Relaxed structures from a DFT study of an adlayer of acac on Ni/Si-terminated NiSi(111)

They can include metastable forms and reference structures, such as a clean host or a free molecule. Learned potentials proposed many of the starting structures, and made any amorphous part.

A slab (C5H7Ni42O2Si48), relaxed in rev-vdW-DF2 with the first 51 atoms held:
104
Lattice="12.2077 0 0 -3.6401 9.4845 0 0 0 30" pbc="T T F"
Si 10.925 0.632 6
Si 5.643 3.794 6
Si 0.36 6.955 6
Ni 10.224 2.833 6.214
Ni 4.942 5.995 6.214
Ni -0.341 9.156 6.214
Si 5.426 0.475 6.349
Si 0.144 3.637 6.349
Si 7.069 6.798 6.349
Si 1.746 1.488 6.425
Si 8.671 4.65 6.425
Si 3.389 7.811 6.425
Ni 3.874 2.291 6.56
Ni -1.409 5.453 6.56
Ni 5.516 8.614 6.56
Si 8.455 1.331 6.774
Si 3.172 4.492 6.774
Si -2.11 7.654 6.774
Ni 6.365 2.25 7.511
Ni 1.083 5.412 7.511
Ni 8.008 8.573 7.511
Ni -0.119 1.743 7.78
Ni 6.806 4.905 7.78
Ni 1.523 8.066 7.78
Si 9.998 2.662 8.517
Si 4.716 5.824 8.517
Si -0.567 8.985 8.517
Ni 2.372 1.702 8.731
Ni 9.297 4.863 8.731
Ni 4.015 8.025 8.731
Si 6.102 0.357 8.942
Si 4.499 2.505 8.866
Si 0.82 3.518 8.942
Si -0.783 5.667 8.866
Si 7.745 6.68 8.942
Si 6.142 8.828 8.866
Ni 8.229 1.16 9.077
Ni 2.947 4.321 9.077
Ni -2.336 7.483 9.077
Si 0.603 0.2 9.291
Si 7.528 3.361 9.291
Si 2.246 6.522 9.291
Ni 10.721 1.119 10.028
Ni 5.438 4.28 10.028
Ni 0.156 7.441 10.028
Ni 4.236 0.612 10.296
Ni -1.046 3.773 10.296
Ni 5.879 6.934 10.296
Si 2.147 1.531 11.033
Si 9.072 4.692 11.033
Si 3.789 7.854 11.033
Ni 6.729 0.547 11.241
Ni 1.411 3.731 11.258
Ni 8.363 6.897 11.251
Si 8.872 1.333 11.427
Si 5.181 2.371 11.445
Si 3.564 4.488 11.427
Si -1.701 7.655 11.414
Si -0.102 5.537 11.464
Ni 2.043 6.314 11.543
Si 6.818 8.701 11.474
Ni 7.331 3.158 11.573
Ni -3.255 9.477 11.589
Si 6.649 5.382 11.726
Si -0.297 2.207 11.784
Si 1.306 8.54 11.776
Ni 9.816 3.12 12.544
Ni -0.816 9.451 12.526
Ni 4.446 6.259 12.646
Ni 3.287 2.604 12.807
Ni -1.973 5.772 12.848
Ni 4.935 8.91 12.857
Si 6.534 0.222 13.622
Ni 5.786 2.457 13.656
Ni 0.516 5.759 13.658
Si 8.2 6.55 13.667
Ni 7.361 8.775 13.717
Si 7.914 3.096 13.946
Ni 6.524 4.918 13.864
Si 2.581 6.706 13.902
Si 0.932 0.001 13.956
Si 9.567 1.195 14.025
Ni -0.428 1.836 13.993
Si 4.345 4.265 13.993
Ni 1.03 8.295 13.97
Si 1.487 3.374 14.094
Si -0.897 4.059 14.067
Si -1.101 7.559 14.05
Si 4.156 0.984 14.204
Si 5.825 7.157 14.223
O 2.123 3.783 15.632
C 3.366 4.508 15.688
O 5.219 7.051 15.843
C 3.048 5.986 15.941
C 3.937 7.031 16.226
H 2.069 6.114 16.419
H 3.895 9.155 16.491
H 4.409 2.88 16.672
C 4.175 3.94 16.856
H 5.12 4.489 16.982
C 3.502 8.246 16.975
H 2.41 8.309 17.057
H 3.583 4.012 17.783
H 3.932 8.209 17.992

A slab (C5H7Ni42O2Si48), relaxed in rev-vdW-DF2 with the first 51 atoms held:
104
Lattice="12.2077 0 0 -3.6401 9.4845 0 0 0 30" pbc="T T F"
Si 10.925 0.632 6
Si 5.643 3.794 6
Si 0.36 6.955 6
Ni 10.224 2.833 6.214
Ni 4.942 5.995 6.214
Ni -0.341 9.156 6.214
Si 5.426 0.475 6.349
Si 0.144 3.637 6.349
Si 7.069 6.798 6.349
Si 1.746 1.488 6.425
Si 8.671 4.65 6.425
Si 3.389 7.811 6.425
Ni 3.874 2.291 6.56
Ni -1.409 5.453 6.56
Ni 5.516 8.614 6.56
Si 8.455 1.331 6.774
Si 3.172 4.492 6.774
Si -2.11 7.654 6.774
Ni 6.365 2.25 7.511
Ni 1.083 5.412 7.511
Ni 8.008 8.573 7.511
Ni -0.119 1.743 7.78
Ni 6.806 4.905 7.78
Ni 1.523 8.066 7.78
Si 9.998 2.662 8.517
Si 4.716 5.824 8.517
Si -0.567 8.985 8.517
Ni 2.372 1.702 8.731
Ni 9.297 4.863 8.731
Ni 4.015 8.025 8.731
Si 6.102 0.357 8.942
Si 4.499 2.505 8.866
Si 0.82 3.518 8.942
Si -0.783 5.667 8.866
Si 7.745 6.68 8.942
Si 6.142 8.828 8.866
Ni 8.229 1.16 9.077
Ni 2.947 4.321 9.077
Ni -2.336 7.483 9.077
Si 0.603 0.2 9.291
Si 7.528 3.361 9.291
Si 2.246 6.522 9.291
Ni 10.721 1.119 10.028
Ni 5.438 4.28 10.028
Ni 0.156 7.441 10.028
Ni 4.236 0.612 10.296
Ni -1.046 3.773 10.296
Ni 5.879 6.934 10.296
Si 2.147 1.531 11.033
Si 9.072 4.692 11.033
Si 3.789 7.854 11.033
Ni 6.724 0.566 11.216
Ni 1.437 3.729 11.238
Ni 8.364 6.876 11.246
Si 8.84 1.354 11.389
Si 3.579 4.51 11.413
Si -1.697 7.671 11.41
Si 6.806 8.692 11.443
Si 5.182 2.366 11.503
Si -0.11 5.541 11.47
Ni -3.245 9.465 11.541
Ni 7.317 3.184 11.586
Ni 2.019 6.335 11.587
Si -0.282 2.211 11.817
Si 6.572 5.395 11.788
Si 1.346 8.56 11.796
Ni -0.77 9.465 12.527
Ni 9.744 3.1 12.575
Ni 4.454 6.31 12.554
Ni -2.027 5.791 12.83
Ni 4.944 8.954 12.849
Ni 3.295 2.625 12.857
Si 6.584 0.321 13.637
Si 1.272 3.528 13.623
Si 8.155 6.566 13.633
Ni 5.802 2.586 13.721
Ni 0.404 5.703 13.719
Ni 7.408 8.815 13.653
Si -2.668 9.468 13.893
Si 9.635 1.153 13.967
Ni -0.389 1.884 14.045
Si 7.926 3.588 13.997
Ni 6.311 5.128 13.979
Si 2.55 6.395 13.956
Si -1.051 7.568 14.019
Ni 1.144 8.214 13.986
Si 4.166 4.409 14.053
Si 4.257 0.952 14.211
Si -1.198 4.139 14.189
Si 5.797 7.309 14.245
O 9.042 1.624 15.481
C 8.824 3.03 15.694
C 10.188 3.791 15.927
O -0.422 2.044 16.112
H 9.96 4.729 16.459
H 6.936 2.659 16.666
C -1.058 2.948 16.69
C 7.885 3.17 16.884
H 7.668 4.229 17.086
H 8.322 2.708 17.786
C -0.836 3.184 18.151
H -0.48 4.217 18.298
H -0.102 2.476 18.552
H 10.421 3.099 18.698

A slab (C5H7Ni42O2Si48), relaxed in rev-vdW-DF2 with the first 51 atoms held:
104
Lattice="12.2077 0 0 -3.6401 9.4845 0 0 0 30" pbc="T T F"
Si 10.925 0.632 6
Si 5.643 3.794 6
Si 0.36 6.955 6
Ni 10.224 2.833 6.214
Ni 4.942 5.995 6.214
Ni -0.341 9.156 6.214
Si 5.426 0.475 6.349
Si 0.144 3.637 6.349
Si 7.069 6.798 6.349
Si 1.746 1.488 6.425
Si 8.671 4.65 6.425
Si 3.389 7.811 6.425
Ni 3.874 2.291 6.56
Ni -1.409 5.453 6.56
Ni 5.516 8.614 6.56
Si 8.455 1.331 6.774
Si 3.172 4.492 6.774
Si -2.11 7.654 6.774
Ni 6.365 2.25 7.511
Ni 1.083 5.412 7.511
Ni 8.008 8.573 7.511
Ni -0.119 1.743 7.78
Ni 6.806 4.905 7.78
Ni 1.523 8.066 7.78
Si 9.998 2.662 8.517
Si 4.716 5.824 8.517
Si -0.567 8.985 8.517
Ni 2.372 1.702 8.731
Ni 9.297 4.863 8.731
Ni 4.015 8.025 8.731
Si 6.102 0.357 8.942
Si 4.499 2.505 8.866
Si 0.82 3.518 8.942
Si -0.783 5.667 8.866
Si 7.745 6.68 8.942
Si 6.142 8.828 8.866
Ni 8.229 1.16 9.077
Ni 2.947 4.321 9.077
Ni -2.336 7.483 9.077
Si 0.603 0.2 9.291
Si 7.528 3.361 9.291
Si 2.246 6.522 9.291
Ni 10.721 1.119 10.028
Ni 5.438 4.28 10.028
Ni 0.156 7.441 10.028
Ni 4.236 0.612 10.296
Ni -1.046 3.773 10.296
Ni 5.879 6.934 10.296
Si 2.147 1.531 11.033
Si 9.072 4.692 11.033
Si 3.789 7.854 11.033
Ni 1.443 3.719 11.218
Ni 8.368 6.899 11.243
Ni 6.697 0.555 11.265
Si 8.846 1.333 11.41
Si 3.567 4.468 11.414
Si -1.695 7.664 11.42
Si 5.175 2.362 11.486
Si -0.102 5.52 11.492
Si 6.818 8.704 11.47
Ni 0.381 0.003 11.587
Ni 7.321 3.159 11.58
Ni 2.043 6.314 11.577
Si 6.658 5.383 11.726
Si -0.291 2.232 11.789
Si 1.303 8.538 11.766
Ni 9.803 3.129 12.519
Ni -0.82 9.459 12.548
Ni 4.479 6.224 12.555
Ni 4.897 8.91 12.81
Ni 3.324 2.621 12.901
Ni -1.986 5.772 12.852
Si 1.308 3.465 13.646
Ni 5.809 2.433 13.711
Ni 0.497 5.708 13.703
Si 8.194 6.633 13.66
Ni 7.331 8.824 13.722
Ni 6.566 4.966 13.883
Si 2.604 6.695 13.932
Ni 1.008 8.234 13.936
Si 0.909 0.031 13.952
Si 6.635 0.053 14.017
Si 9.54 1.22 13.961
Ni -0.479 1.857 13.973
Si 7.925 3.112 13.951
Si 4.406 4.298 14.037
Si -1.127 7.55 14.065
Si 4.236 0.916 14.194
Si -1.031 4.076 14.209
Si 5.758 7.224 14.196
O 3.881 4.885 15.535
C 3.454 6.259 15.647
O 3.596 9.342 15.779
C 4.693 7.17 15.917
C 4.442 8.545 16.33
H 1.626 5.649 16.625
H 5.343 6.676 16.66
C 2.475 6.323 16.813
H 2.079 7.342 16.939
H 6.304 8.874 17.329
H 8.744 0.716 17.522
C 5.237 9.114 17.461
H 2.977 6.006 17.742
H 4.919 8.648 18.409

A slab (C5H7Ni42O2Si48), relaxed in rev-vdW-DF2 with the first 51 atoms held:
104
Lattice="12.2077 0 0 -3.6401 9.4845 0 0 0 30" pbc="T T F"
Si 10.925 0.632 6
Si 5.643 3.794 6
Si 0.36 6.955 6
Ni 10.224 2.833 6.214
Ni 4.942 5.995 6.214
Ni -0.341 9.156 6.214
Si 5.426 0.475 6.349
Si 0.144 3.637 6.349
Si 7.069 6.798 6.349
Si 1.746 1.488 6.425
Si 8.671 4.65 6.425
Si 3.389 7.811 6.425
Ni 3.874 2.291 6.56
Ni -1.409 5.453 6.56
Ni 5.516 8.614 6.56
Si 8.455 1.331 6.774
Si 3.172 4.492 6.774
Si -2.11 7.654 6.774
Ni 6.365 2.25 7.511
Ni 1.083 5.412 7.511
Ni 8.008 8.573 7.511
Ni -0.119 1.743 7.78
Ni 6.806 4.905 7.78
Ni 1.523 8.066 7.78
Si 9.998 2.662 8.517
Si 4.716 5.824 8.517
Si -0.567 8.985 8.517
Ni 2.372 1.702 8.731
Ni 9.297 4.863 8.731
Ni 4.015 8.025 8.731
Si 6.102 0.357 8.942
Si 4.499 2.505 8.866
Si 0.82 3.518 8.942
Si -0.783 5.667 8.866
Si 7.745 6.68 8.942
Si 6.142 8.828 8.866
Ni 8.229 1.16 9.077
Ni 2.947 4.321 9.077
Ni -2.336 7.483 9.077
Si 0.603 0.2 9.291
Si 7.528 3.361 9.291
Si 2.246 6.522 9.291
Ni 10.721 1.119 10.028
Ni 5.438 4.28 10.028
Ni 0.156 7.441 10.028
Ni 4.236 0.612 10.296
Ni -1.046 3.773 10.296
Ni 5.879 6.934 10.296
Si 2.147 1.531 11.033
Si 9.072 4.692 11.033
Si 3.789 7.854 11.033
Ni 6.722 0.551 11.24
Ni 1.457 3.724 11.207
Ni 8.363 6.896 11.231
Si 8.858 1.337 11.413
Si 3.578 4.529 11.426
Si -1.699 7.672 11.411
Si 5.164 2.369 11.481
Si -0.096 5.528 11.469
Si 6.821 8.707 11.457
Ni 0.391 0.013 11.569
Ni 7.319 3.159 11.569
Ni 2.041 6.341 11.59
Si 6.629 5.38 11.729
Si -0.294 2.236 11.792
Si 1.308 8.556 11.785
Ni 9.787 3.127 12.522
Ni -0.816 9.471 12.548
Ni 4.427 6.269 12.707
Ni -1.999 5.777 12.822
Ni 4.928 8.927 12.847
Ni 3.314 2.66 12.895
Si 1.282 3.498 13.598
Si 8.229 6.658 13.632
Si 6.535 0.221 13.652
Ni 5.771 2.491 13.697
Ni 0.425 5.737 13.673
Ni 7.386 8.87 13.658
Si 0.939 0.094 13.94
Ni 6.588 4.969 13.875
Si 9.531 1.217 14.009
Ni -0.492 1.887 13.98
Si 7.907 3.096 13.957
Si -1.124 7.564 14.037
Ni 1.041 8.251 13.964
Si 4.399 4.329 14.114
Si 2.522 6.551 14.082
Si 4.186 0.96 14.234
Si -1.068 4.089 14.206
Si 5.878 7.24 14.206
O 4.012 4.804 15.678
C 3.04 5.849 15.899
O 5.768 7.235 15.871
H 1.517 4.308 16.155
C 1.867 5.222 16.651
H 1.021 5.921 16.733
C 3.534 7.019 16.682
C 4.735 7.629 16.678
H 9.058 0.151 16.971
H 2.79 7.45 17.356
C 5.112 8.763 17.574
H 2.21 4.953 17.665
H 5.981 8.484 18.192
H 4.282 9.052 18.23

A slab (C5H7Ni42O2Si48), relaxed in rev-vdW-DF2 with the first 51 atoms held:
104
Lattice="12.2077 0 0 -3.6401 9.4845 0 0 0 30" pbc="T T F"
Si 10.925 0.632 6
Si 5.643 3.794 6
Si 0.36 6.955 6
Ni 10.224 2.833 6.214
Ni 4.942 5.995 6.214
Ni -0.341 9.156 6.214
Si 5.426 0.475 6.349
Si 0.144 3.637 6.349
Si 7.069 6.798 6.349
Si 1.746 1.488 6.425
Si 8.671 4.65 6.425
Si 3.389 7.811 6.425
Ni 3.874 2.291 6.56
Ni -1.409 5.453 6.56
Ni 5.516 8.614 6.56
Si 8.455 1.331 6.774
Si 3.172 4.492 6.774
Si -2.11 7.654 6.774
Ni 6.365 2.25 7.511
Ni 1.083 5.412 7.511
Ni 8.008 8.573 7.511
Ni -0.119 1.743 7.78
Ni 6.806 4.905 7.78
Ni 1.523 8.066 7.78
Si 9.998 2.662 8.517
Si 4.716 5.824 8.517
Si -0.567 8.985 8.517
Ni 2.372 1.702 8.731
Ni 9.297 4.863 8.731
Ni 4.015 8.025 8.731
Si 6.102 0.357 8.942
Si 4.499 2.505 8.866
Si 0.82 3.518 8.942
Si -0.783 5.667 8.866
Si 7.745 6.68 8.942
Si 6.142 8.828 8.866
Ni 8.229 1.16 9.077
Ni 2.947 4.321 9.077
Ni -2.336 7.483 9.077
Si 0.603 0.2 9.291
Si 7.528 3.361 9.291
Si 2.246 6.522 9.291
Ni 10.721 1.119 10.028
Ni 5.438 4.28 10.028
Ni 0.156 7.441 10.028
Ni 4.236 0.612 10.296
Ni -1.046 3.773 10.296
Ni 5.879 6.934 10.296
Si 2.147 1.531 11.033
Si 9.072 4.692 11.033
Si 3.789 7.854 11.033
Ni 1.437 3.722 11.247
Ni 8.365 6.891 11.216
Ni 6.717 0.567 11.255
Si 8.862 1.344 11.418
Si 3.587 4.51 11.406
Si -0.119 5.535 11.426
Si -1.726 7.676 11.388
Si 5.179 2.38 11.467
Ni 2.042 6.306 11.536
Si 6.829 8.688 11.511
Ni 0.391 0.023 11.579
Ni 7.305 3.175 11.593
Si -0.349 2.231 11.784
Si 6.633 5.399 11.794
Si 1.356 8.534 11.824
Ni 4.523 6.3 12.522
Ni 9.739 3.143 12.556
Ni -0.824 9.419 12.582
Ni 3.271 2.622 12.807
Ni -1.979 5.774 12.839
Ni 4.947 8.937 12.864
Si 1.244 3.385 13.629
Ni 0.496 5.632 13.613
Si 8.25 6.665 13.629
Si 6.559 0.337 13.656
Ni 5.684 2.516 13.728
Ni 7.456 8.903 13.743
Si 2.625 6.291 13.877
Si -0.959 7.472 13.948
Si 1.005 0.384 14.017
Si 9.46 1.238 14.049
Ni -0.601 1.95 13.971
Si 7.833 3.206 13.964
Si 4.246 4.391 14.008
Ni 6.444 5.042 13.984
Ni 1.248 8.189 14.046
Si 4.074 0.969 14.216
Si -1.108 4.138 14.245
Si 5.909 7.26 14.217
C 2.032 0.143 15.73
O 3.261 0.881 15.689
C -1.331 8.072 15.788
O 1.021 7.956 16.08
H -2.221 7.588 16.218
C -0.11 7.788 16.581
H 1.034 1.713 16.817
C 1.245 0.64 16.932
H 0.285 0.109 17.013
H 1.819 0.5 17.863
H -0.718 6.295 17.961
C -0.222 7.281 17.984
H 0.768 7.184 18.444
H -0.865 7.941 18.585

A slab (C10H14Ni42O4Si48), relaxed in rev-vdW-DF2 with the first 51 atoms held:
118
Lattice="12.2077 0 0 -3.6401 9.4845 0 0 0 30" pbc="T T F"
Si 10.925 0.632 6
Si 5.643 3.794 6
Si 0.36 6.955 6
Ni 10.224 2.833 6.214
Ni 4.942 5.995 6.214
Ni -0.341 9.156 6.214
Si 5.426 0.475 6.349
Si 0.144 3.637 6.349
Si 7.069 6.798 6.349
Si 1.746 1.488 6.425
Si 8.671 4.65 6.425
Si 3.389 7.811 6.425
Ni 3.874 2.291 6.56
Ni -1.409 5.453 6.56
Ni 5.516 8.614 6.56
Si 8.455 1.331 6.774
Si 3.172 4.492 6.774
Si -2.11 7.654 6.774
Ni 6.365 2.25 7.511
Ni 1.083 5.412 7.511
Ni 8.008 8.573 7.511
Ni -0.119 1.743 7.78
Ni 6.806 4.905 7.78
Ni 1.523 8.066 7.78
Si 9.998 2.662 8.517
Si 4.716 5.824 8.517
Si -0.567 8.985 8.517
Ni 2.372 1.702 8.731
Ni 9.297 4.863 8.731
Ni 4.015 8.025 8.731
Si 6.102 0.357 8.942
Si 4.499 2.505 8.866
Si 0.82 3.518 8.942
Si -0.783 5.667 8.866
Si 7.745 6.68 8.942
Si 6.142 8.828 8.866
Ni 8.229 1.16 9.077
Ni 2.947 4.321 9.077
Ni -2.336 7.483 9.077
Si 0.603 0.2 9.291
Si 7.528 3.361 9.291
Si 2.246 6.522 9.291
Ni 10.721 1.119 10.028
Ni 5.438 4.28 10.028
Ni 0.156 7.441 10.028
Ni 4.236 0.612 10.296
Ni -1.046 3.773 10.296
Ni 5.879 6.934 10.296
Si 2.147 1.531 11.033
Si 9.072 4.692 11.033
Si 3.789 7.854 11.033
Ni 6.717 0.581 11.221
Ni 8.377 6.885 11.224
Ni 1.437 3.726 11.252
Si 8.843 1.361 11.383
Si 3.581 4.506 11.416
Si -0.12 5.548 11.448
Si -1.698 7.703 11.413
Si 6.823 8.694 11.439
Si 5.189 2.384 11.473
Ni 0.411 0.007 11.561
Ni 7.325 3.191 11.577
Ni 2.028 6.325 11.581
Si 1.36 8.555 11.736
Si -0.302 2.224 11.817
Si 6.592 5.405 11.779
Ni 4.475 6.305 12.535
Ni 9.734 3.111 12.582
Ni -0.838 9.433 12.707
Ni 3.3 2.616 12.849
Ni -2.003 5.837 12.834
Ni 4.94 8.965 12.828
Si 6.594 0.346 13.63
Si 1.264 3.46 13.641
Si 8.177 6.621 13.603
Ni 7.403 8.876 13.635
Ni 5.813 2.606 13.668
Ni 0.453 5.649 13.677
Ni 1.278 8.15 13.874
Si 9.572 1.165 13.986
Ni -0.497 1.957 14.034
Si 7.916 3.613 13.974
Si 4.208 4.388 14.037
Ni 6.328 5.158 13.962
Si 2.589 6.29 13.971
Si 0.928 0.191 14.074
Si -0.893 7.477 14.098
Si 4.275 0.955 14.19
Si -1.237 4.2 14.202
Si 5.822 7.331 14.211
O 9.002 1.662 15.504
C 8.765 3.07 15.686
O -1.299 7.894 15.677
O 4.182 0.903 15.859
C 10.108 3.874 15.926
C -2.223 8.986 15.915
O -0.528 2.128 16.125
H 8.392 7.508 16.14
H 9.853 4.815 16.44
H 6.867 2.68 16.632
C 1.979 0.607 16.747
C 3.176 1.221 16.725
C -1.144 3.05 16.697
C 8.784 8.395 16.656
H 7.971 9.13 16.752
C 7.802 3.216 16.857
H 7.559 4.275 17.031
H 3.833 3.221 17.115
H 1.278 0.996 17.485
C 3.58 2.303 17.675
H -3.093 8.091 17.665
H 8.232 2.782 17.776
H 4.486 2.006 18.229
C -0.912 3.311 18.153
H -0.562 4.35 18.278
H 2.782 2.53 18.393
H -0.175 2.616 18.572
H 10.346 3.233 18.706

A slab (C10H14Ni42O4Si48), relaxed in rev-vdW-DF2 with the first 51 atoms held:
118
Lattice="12.2077 0 0 -3.6401 9.4845 0 0 0 30" pbc="T T F"
Si 10.925 0.632 6
Si 5.643 3.794 6
Si 0.36 6.955 6
Ni 10.224 2.833 6.214
Ni 4.942 5.995 6.214
Ni -0.341 9.156 6.214
Si 5.426 0.475 6.349
Si 0.144 3.637 6.349
Si 7.069 6.798 6.349
Si 1.746 1.488 6.425
Si 8.671 4.65 6.425
Si 3.389 7.811 6.425
Ni 3.874 2.291 6.56
Ni -1.409 5.453 6.56
Ni 5.516 8.614 6.56
Si 8.455 1.331 6.774
Si 3.172 4.492 6.774
Si -2.11 7.654 6.774
Ni 6.365 2.25 7.511
Ni 1.083 5.412 7.511
Ni 8.008 8.573 7.511
Ni -0.119 1.743 7.78
Ni 6.806 4.905 7.78
Ni 1.523 8.066 7.78
Si 9.998 2.662 8.517
Si 4.716 5.824 8.517
Si -0.567 8.985 8.517
Ni 2.372 1.702 8.731
Ni 9.297 4.863 8.731
Ni 4.015 8.025 8.731
Si 6.102 0.357 8.942
Si 4.499 2.505 8.866
Si 0.82 3.518 8.942
Si -0.783 5.667 8.866
Si 7.745 6.68 8.942
Si 6.142 8.828 8.866
Ni 8.229 1.16 9.077
Ni 2.947 4.321 9.077
Ni -2.336 7.483 9.077
Si 0.603 0.2 9.291
Si 7.528 3.361 9.291
Si 2.246 6.522 9.291
Ni 10.721 1.119 10.028
Ni 5.438 4.28 10.028
Ni 0.156 7.441 10.028
Ni 4.236 0.612 10.296
Ni -1.046 3.773 10.296
Ni 5.879 6.934 10.296
Si 2.147 1.531 11.033
Si 9.072 4.692 11.033
Si 3.789 7.854 11.033
Ni 6.699 0.569 11.221
Ni 8.367 6.875 11.234
Ni 1.422 3.734 11.286
Si 8.845 1.328 11.43
Si 3.577 4.485 11.41
Si -1.71 7.628 11.421
Si 5.192 2.375 11.472
Ni 7.325 3.15 11.548
Si -0.104 5.533 11.462
Si 6.812 8.688 11.481
Ni 2.041 6.31 11.598
Ni -3.227 9.473 11.569
Si -0.294 2.217 11.704
Si 1.382 8.53 11.717
Si 6.611 5.381 11.768
Ni 4.495 6.29 12.516
Ni -0.741 9.376 12.548
Ni 9.712 3.101 12.662
Ni 3.28 2.576 12.808
Ni 4.886 8.951 12.842
Ni -1.945 5.755 12.888
Si 8.221 6.578 13.642
Ni 5.753 2.577 13.7
Ni 0.52 5.515 13.691
Ni 7.486 8.831 13.672
Ni -0.547 1.833 13.83
Si 1.037 0.315 13.92
Si 7.832 3.507 13.909
Ni 1.392 8.134 13.894
Si 1.354 3.191 14.01
Si 4.234 4.373 13.974
Ni 6.346 5.143 13.954
Si 2.631 6.212 13.989
Si -0.792 7.428 13.986
Si 9.561 1.092 14.058
Si 6.716 0.373 14.159
Si 4.238 0.905 14.169
Si 5.865 7.329 14.179
Si -1.094 4.019 14.254
O -1.283 8.005 15.504
C -1.731 9.373 15.629
O 7.365 0.648 15.73
C 8.614 1.363 15.779
O 1.976 2.949 15.782
C 3.13 0.813 15.894
O 10.506 3.867 15.871
C 8.326 2.845 16.025
C 2.874 2.184 16.295
C 9.221 3.888 16.256
H 9.256 6.021 16.45
H 7.343 3.005 16.483
H 3.804 0.328 16.622
H 8.657 8.742 16.612
H 6.016 9.209 16.748
C -2.697 9.407 16.808
C 9.426 0.785 16.938
C 8.803 5.147 16.943
H 0.557 0.94 16.968
H 7.71 5.253 16.97
H 10.368 1.336 17.062
H 4.749 2.408 17.317
H 3.71 3.885 17.303
C 3.718 2.79 17.373
H -2.181 9.065 17.723
H 8.837 0.854 17.867
H 9.183 5.129 17.98
H 3.313 2.492 18.357

A slab (C10H14Ni42O4Si48), relaxed in rev-vdW-DF2 with the first 51 atoms held:
118
Lattice="12.2077 0 0 -3.6401 9.4845 0 0 0 30" pbc="T T F"
Si 10.925 0.632 6
Si 5.643 3.794 6
Si 0.36 6.955 6
Ni 10.224 2.833 6.214
Ni 4.942 5.995 6.214
Ni -0.341 9.156 6.214
Si 5.426 0.475 6.349
Si 0.144 3.637 6.349
Si 7.069 6.798 6.349
Si 1.746 1.488 6.425
Si 8.671 4.65 6.425
Si 3.389 7.811 6.425
Ni 3.874 2.291 6.56
Ni -1.409 5.453 6.56
Ni 5.516 8.614 6.56
Si 8.455 1.331 6.774
Si 3.172 4.492 6.774
Si -2.11 7.654 6.774
Ni 6.365 2.25 7.511
Ni 1.083 5.412 7.511
Ni 8.008 8.573 7.511
Ni -0.119 1.743 7.78
Ni 6.806 4.905 7.78
Ni 1.523 8.066 7.78
Si 9.998 2.662 8.517
Si 4.716 5.824 8.517
Si -0.567 8.985 8.517
Ni 2.372 1.702 8.731
Ni 9.297 4.863 8.731
Ni 4.015 8.025 8.731
Si 6.102 0.357 8.942
Si 4.499 2.505 8.866
Si 0.82 3.518 8.942
Si -0.783 5.667 8.866
Si 7.745 6.68 8.942
Si 6.142 8.828 8.866
Ni 8.229 1.16 9.077
Ni 2.947 4.321 9.077
Ni -2.336 7.483 9.077
Si 0.603 0.2 9.291
Si 7.528 3.361 9.291
Si 2.246 6.522 9.291
Ni 10.721 1.119 10.028
Ni 5.438 4.28 10.028
Ni 0.156 7.441 10.028
Ni 4.236 0.612 10.296
Ni -1.046 3.773 10.296
Ni 5.879 6.934 10.296
Si 2.147 1.531 11.033
Si 9.072 4.692 11.033
Si 3.789 7.854 11.033
Ni 6.723 0.575 11.243
Ni 1.453 3.72 11.223
Ni 8.37 6.902 11.22
Si 8.869 1.343 11.411
Si 5.166 2.39 11.446
Si 3.578 4.519 11.427
Si -1.706 7.699 11.421
Si 6.838 8.707 11.448
Si -0.111 5.531 11.458
Ni 0.409 0.028 11.586
Ni 7.326 3.163 11.564
Ni 2.048 6.331 11.569
Si 6.645 5.389 11.732
Si 1.346 8.554 11.718
Si -0.314 2.24 11.779
Ni 9.775 3.138 12.523
Ni 4.442 6.256 12.696
Ni -0.872 9.444 12.711
Ni 4.935 8.933 12.819
Ni 3.313 2.648 12.882
Ni -1.984 5.814 12.855
Si 6.56 0.245 13.64
Ni 5.796 2.496 13.631
Si 1.27 3.439 13.621
Si 8.223 6.681 13.607
Ni 7.394 8.915 13.636
Ni 0.463 5.7 13.65
Ni 1.157 8.204 13.849
Ni 6.569 4.993 13.873
Si 9.493 1.224 14.016
Ni -0.572 1.95 13.954
Si 7.912 3.157 13.957
Si 0.912 0.28 14.117
Si 4.406 4.3 14.106
Si 2.552 6.474 14.063
Si -0.973 7.477 14.11
Si 4.216 0.964 14.217
Si -1.083 4.135 14.203
Si 5.882 7.27 14.184
O 4.04 4.772 15.686
O -1.331 7.933 15.689
O 4.162 0.882 15.884
C 3.045 5.802 15.889
O 5.737 7.27 15.85
C -2.239 9.04 15.933
H 8.335 7.598 16.125
H 1.552 4.231 16.167
C 1.87 5.172 16.638
C 4.687 7.645 16.642
C 8.747 8.468 16.648
H 1.006 5.853 16.676
C 3.507 6.995 16.657
H 7.953 9.225 16.736
C 1.975 0.626 16.803
C 3.203 1.179 16.809
H 8.945 0.194 16.903
H 2.745 7.417 17.317
H 4.062 3.047 17.4
C 5.01 8.811 17.519
H 1.3 0.98 17.586
H 2.193 4.949 17.67
H 9.053 8.147 17.659
C 3.707 2.113 17.861
H 4.154 9.093 18.143
H 5.867 8.572 18.17
H 4.565 1.655 18.38
H 2.928 2.341 18.6
